Relaxed surfaces of ZrGa2 (Cmmm)

Miller indices refer to the conventional cell with roughly a = 12.9 Å, b = 4.0 Å, c = 4.1 Å. A slab's termination, or an adsorbate's site, needn't be the most stable one. Unless it was free, the lattice is the bulk crystal's, which may come from another functional.

A (100) slab with H added as an adsorbate (Ga32HZr16), relaxed in r2SCAN with the first 24 atoms held:
49
Lattice="0 8.2619 0 -7.9609 -4.131 0 0 0 26.0825" pbc="T T F"
Ga -3.98 -2.065 6.369
Ga -3.98 2.065 6.369
Ga 0 2.065 6.369
Ga 0 6.196 6.369
Zr -5.971 0 6.676
Zr -1.99 0 6.676
Zr -5.971 4.131 6.676
Zr -1.99 4.131 6.676
Ga -5.971 -2.065 8.569
Ga -3.98 0 8.567
Ga 0 0 8.567
Ga -5.971 2.065 8.569
Ga -1.99 2.065 8.569
Ga -3.98 4.131 8.567
Ga 0 4.131 8.567
Ga -1.99 6.196 8.569
Zr -5.971 0 10.514
Zr -1.99 0 10.514
Zr -5.971 4.131 10.514
Zr -1.99 4.131 10.514
Ga -3.98 -2.065 10.847
Ga -3.98 2.065 10.847
Ga 0 2.065 10.847
Ga 0 6.196 10.847
Ga -5.973 -2.064 12.733
Ga -5.969 2.067 12.733
Ga -1.99 2.066 12.727
Ga -1.99 6.199 12.723
Zr -3.984 -0.002 13.071
Zr -7.958 4.129 13.071
Zr -3.981 4.137 13.066
Zr 0 4.137 13.066
Ga -7.95 -2.057 15.012
Ga -5.985 0.008 15.027
Ga -1.99 0.032 14.995
Ga -3.991 2.074 15.012
Ga -5.956 4.139 15.027
Ga -1.99 4.12 14.979
Ga -3.967 6.195 15.022
Ga -0.014 6.195 15.022
Zr -3.986 -0.001 16.918
Zr -7.956 4.13 16.918
Zr -3.911 4.139 16.945
Zr -0.069 4.139 16.945
Ga -5.971 -2.057 17.215
Ga -1.99 1.995 17.164
Ga -5.97 2.074 17.215
Ga -1.99 6.327 17.292
H -1.99 4.559 17.881

A (100) slab with H added as an adsorbate (Ga32HZr16), relaxed in r2SCAN with the first 24 atoms held:
49
Lattice="0 8.2619 0 -7.9609 -4.131 0 0 0 26.0825" pbc="T T F"
Ga -3.98 -2.065 6.369
Ga -3.98 2.065 6.369
Ga 0 2.065 6.369
Ga 0 6.196 6.369
Zr -5.971 0 6.676
Zr -1.99 0 6.676
Zr -5.971 4.131 6.676
Zr -1.99 4.131 6.676
Ga -5.971 -2.065 8.569
Ga -3.98 0 8.567
Ga 0 0 8.567
Ga -5.971 2.065 8.569
Ga -1.99 2.065 8.569
Ga -3.98 4.131 8.567
Ga 0 4.131 8.567
Ga -1.99 6.196 8.569
Zr -5.971 0 10.514
Zr -1.99 0 10.514
Zr -5.971 4.131 10.514
Zr -1.99 4.131 10.514
Ga -3.98 -2.065 10.847
Ga -3.98 2.065 10.847
Ga 0 2.065 10.847
Ga 0 6.196 10.847
Ga -5.971 -2.065 12.73
Ga -5.971 2.065 12.73
Ga -1.99 2.064 12.724
Ga -1.99 6.198 12.724
Zr -7.959 -4.131 13.066
Zr -3.982 0 13.066
Zr -3.979 4.131 13.066
Zr -0.001 4.131 13.066
Ga -5.981 0 15.023
Ga -1.99 0 14.996
Ga -3.979 2.068 15.014
Ga 0 2.068 15.014
Ga -5.96 4.131 15.023
Ga -1.99 4.131 14.981
Ga -3.979 6.193 15.014
Ga 0 6.193 15.014
Zr -3.984 0 16.919
Zr -7.957 4.131 16.919
Zr -3.911 4.131 16.942
Zr -0.068 4.131 16.943
Ga -5.97 -2.066 17.212
Ga -1.99 1.979 17.219
Ga -5.97 2.066 17.212
Ga -1.99 6.283 17.219
H -1.99 4.131 17.884

A (100) slab with H added as an adsorbate (Ga32HZr16), relaxed in r2SCAN with the first 24 atoms held:
49
Lattice="0 8.2619 0 -7.9609 -4.131 0 0 0 26.0825" pbc="T T F"
Ga -3.98 -2.065 6.369
Ga -3.98 2.065 6.369
Ga 0 2.065 6.369
Ga 0 6.196 6.369
Zr -5.971 0 6.676
Zr -1.99 0 6.676
Zr -5.971 4.131 6.676
Zr -1.99 4.131 6.676
Ga -5.971 -2.065 8.569
Ga -3.98 0 8.567
Ga 0 0 8.567
Ga -5.971 2.065 8.569
Ga -1.99 2.065 8.569
Ga -3.98 4.131 8.567
Ga 0 4.131 8.567
Ga -1.99 6.196 8.569
Zr -5.971 0 10.514
Zr -1.99 0 10.514
Zr -5.971 4.131 10.514
Zr -1.99 4.131 10.514
Ga -3.98 -2.065 10.847
Ga -3.98 2.065 10.847
Ga 0 2.065 10.847
Ga 0 6.196 10.847
Ga -5.972 -2.065 12.727
Ga -5.971 2.064 12.727
Ga -1.989 2.066 12.727
Ga -1.99 6.195 12.727
Zr -3.979 -0.001 13.062
Zr -3.982 4.13 13.062
Zr 0 4.132 13.063
Zr 0 8.26 13.067
Ga -5.971 -0.001 15.01
Ga -1.974 0 15.031
Ga -3.981 2.065 15.008
Ga 0 2.052 15.025
Ga -5.987 4.131 15.031
Ga -1.99 4.13 15.01
Ga -3.98 6.196 15.008
Ga 0 6.208 15.03
Zr -3.985 -0.002 16.897
Zr -3.975 4.129 16.897
Zr 0 4.129 16.903
Zr 0 8.258 17.056
Ga -5.966 -2.062 17.197
Ga -5.966 2.057 17.2
Ga -1.995 2.069 17.197
Ga -1.995 6.188 17.2
H 0 8.219 18.94
